Relaxed structures: P-6m2 LiPd(10-11) on P63mc GaN(10-10)

4 cells of LiPd(10-11) on 3 of GaN(10-10), with [1-10-1] along [1-21-3]; the film is strained by −1.7% and −4.4% in the plane and +2.9% along its normal. The learned potential PET-MAD placed the film on the substrate, for up to three pairs of terminations. DFT then relaxed up to 6 Å on each side of the interface, with the rest of the substrate held and the rest of the film rigid, and the same atoms of each slab alone.

The interface (42 Ga, 24 Li, 42 N and 24 Pd atoms), relaxed in r2SCAN+rVV10:
132
Lattice="3.1824 5.1828 0 -6.3647 5.1828 0 0 0 43.2" pbc="T T F"
N -3.182 3.224 6.571
N 0.001 3.224 6.571
N -3.182 8.407 6.571
Ga -3.184 5.015 6.835
Ga -0.001 5.015 6.835
Ga -3.184 10.198 6.835
Ga -1.59 2.605 7.376
Ga 1.593 2.605 7.376
N -4.774 5.841 7.45
N -1.592 5.841 7.45
N 1.591 5.841 7.45
Ga -1.59 7.788 7.376
N -1.59 3.223 9.296
N 1.592 3.223 9.296
Ga -4.775 5.163 9.35
Ga -1.592 5.163 9.35
Ga 1.59 5.163 9.35
N -1.59 8.406 9.296
N -0.002 0.646 10.214
Ga -3.181 2.606 10.204
Ga 0.001 2.606 10.204
N -3.184 5.829 10.214
N -0.002 5.829 10.214
Ga -3.181 7.788 10.204
Ga 0 0 12.052
N -3.182 3.23 12.052
N 0 3.23 12.052
Ga -3.182 5.183 12.052
Ga 0 5.182 12.052
N -3.182 8.413 12.052
Ga -1.591 2.591 12.971
Ga 1.591 2.591 12.971
N -4.774 5.821 12.971
N -1.591 5.822 12.971
N 1.591 5.822 12.971
Ga -1.591 7.774 12.971
N -1.591 3.23 14.808
N 1.591 3.23 14.808
Ga -4.774 5.182 14.808
Ga -1.591 5.183 14.808
Ga 1.591 5.183 14.808
N -1.591 8.413 14.808
N 0 0.639 15.727
Ga -3.182 2.591 15.727
Ga 0 2.591 15.727
N -3.182 5.822 15.727
N 0 5.821 15.727
Ga -3.182 7.774 15.727
Ga 0 0 17.564
N -3.182 3.23 17.564
N 0 3.23 17.564
Ga -3.182 5.183 17.564
Ga 0 5.182 17.564
N -3.182 8.413 17.564
Ga -1.591 2.591 18.483
Ga 1.591 2.591 18.483
N -4.774 5.821 18.483
N -1.591 5.822 18.483
N 1.591 5.822 18.483
Ga -1.591 7.774 18.483
N -1.603 3.224 20.343
N 1.57 3.238 20.302
Ga -4.784 5.181 20.326
Ga -1.6 5.174 20.316
Ga 1.596 5.192 20.323
N -1.582 8.414 20.302
Ga -3.186 7.755 21.15
N -0.002 0.646 21.244
Ga -0.004 2.583 21.24
N -3.185 5.808 21.228
N -0.009 5.822 21.219
Ga -0.021 7.772 21.269
N -3.198 8.447 22.923
Ga -0.005 5.185 23.045
Ga -0.01 0.021 23.125
N -3.246 3.223 23.135
N 0.024 3.237 23.116
Ga -3.183 5.176 23.094
Ga -4.675 7.718 23.87
Ga -1.587 2.588 24.025
N -4.766 5.798 24.021
N -1.581 5.817 23.975
N 1.555 5.832 23.966
Ga -1.771 7.73 23.992
Li -0.153 6.391 25.398
Li -4.171 4.309 25.511
Li 0.317 3.904 25.642
Li -5.118 6.36 25.892
Pd -2.367 5.719 26.142
Pd -3.353 8.304 26.063
Pd 2.028 5.657 26.175
Pd -1.89 3.081 26.383
Li -1.501 7.444 27.757
Li -0.043 2.191 27.962
Li -5.639 4.809 28.011
Li -0.81 4.853 27.96
Pd 1.58 4.074 28.298
Pd -3.94 6.707 28.255
Pd -3.212 4.156 28.369
Pd 0.805 6.666 28.436
Li -0.695 0.567 30.132
Li -1.487 3.192 30.121
Li -2.274 5.805 30.083
Li -3.074 8.35 30.089
Pd 0.929 2.484 30.424
Pd -0.675 7.687 30.446
Pd -4.644 5.096 30.468
Pd 0.129 5.066 30.48
Li -2.974 4.143 32.268
Li 1.799 4.143 32.268
Li -3.77 6.734 32.268
Li 1.004 6.734 32.268
Pd 0.241 0.871 32.566
Pd -0.554 3.462 32.566
Pd -1.35 6.053 32.566
Pd -2.146 8.645 32.566
Li 1.07 2.511 34.411
Li -4.5 5.103 34.411
Li 0.274 5.103 34.411
Li -0.522 7.694 34.411
Pd -1.259 1.842 34.661
Pd -2.054 4.434 34.661
Pd 2.719 4.434 34.661
Pd -2.85 7.025 34.661
Li 0.317 0.873 36.698
Pd -2.808 2.796 36.683
Li -0.478 3.464 36.698
Pd -3.604 5.387 36.683
Pd 1.17 5.387 36.683
Li -1.274 6.056 36.698
Pd -4.399 7.979 36.683
Li -2.07 8.647 36.698

The strained slab of P-6m2 LiPd(10-11) alone (24 Li and 24 Pd atoms), relaxed in r2SCAN+rVV10:
48
Lattice="3.1824 5.1828 0 -6.3647 5.1828 0 0 0 24" pbc="T T F"
Li -4.161 3.74 6.402
Li 0.613 3.739 6.402
Li -4.957 6.331 6.409
Li -0.183 6.331 6.404
Pd -1.761 3.09 7.086
Pd -2.556 5.682 7.086
Pd 2.216 5.682 7.086
Pd -3.352 8.274 7.086
Li -0.041 2.174 8.745
Li -5.61 4.765 8.745
Li -0.836 4.765 8.743
Li -1.632 7.357 8.744
Pd -3.236 4.068 9.14
Pd 1.538 4.068 9.14
Pd -4.032 6.659 9.14
Pd 0.742 6.659 9.14
Li -1.553 3.136 10.908
Li -2.349 5.727 10.908
Li 2.425 5.727 10.908
Li -3.145 8.318 10.908
Pd 0.853 2.452 11.252
Pd -4.716 5.043 11.252
Pd 0.058 5.043 11.252
Pd -0.738 7.635 11.252
Li -3.062 4.104 13.063
Li 1.712 4.104 13.063
Li -3.857 6.696 13.063
Li 0.916 6.696 13.063
Pd 0.154 0.832 13.361
Pd -0.642 3.423 13.361
Pd -1.438 6.015 13.361
Pd -2.233 8.606 13.361
Li 0.982 2.473 15.206
Li -4.587 5.064 15.206
Li 0.187 5.064 15.206
Li -0.609 7.656 15.206
Pd -1.346 1.804 15.456
Pd -2.142 4.395 15.456
Pd 2.632 4.395 15.456
Pd -2.937 6.987 15.456
Li 0.23 0.834 17.493
Pd -2.896 2.757 17.478
Li -0.566 3.426 17.493
Pd -3.691 5.349 17.478
Pd 1.083 5.349 17.478
Li -1.362 6.017 17.493
Pd -4.487 7.94 17.478
Li -2.157 8.608 17.493
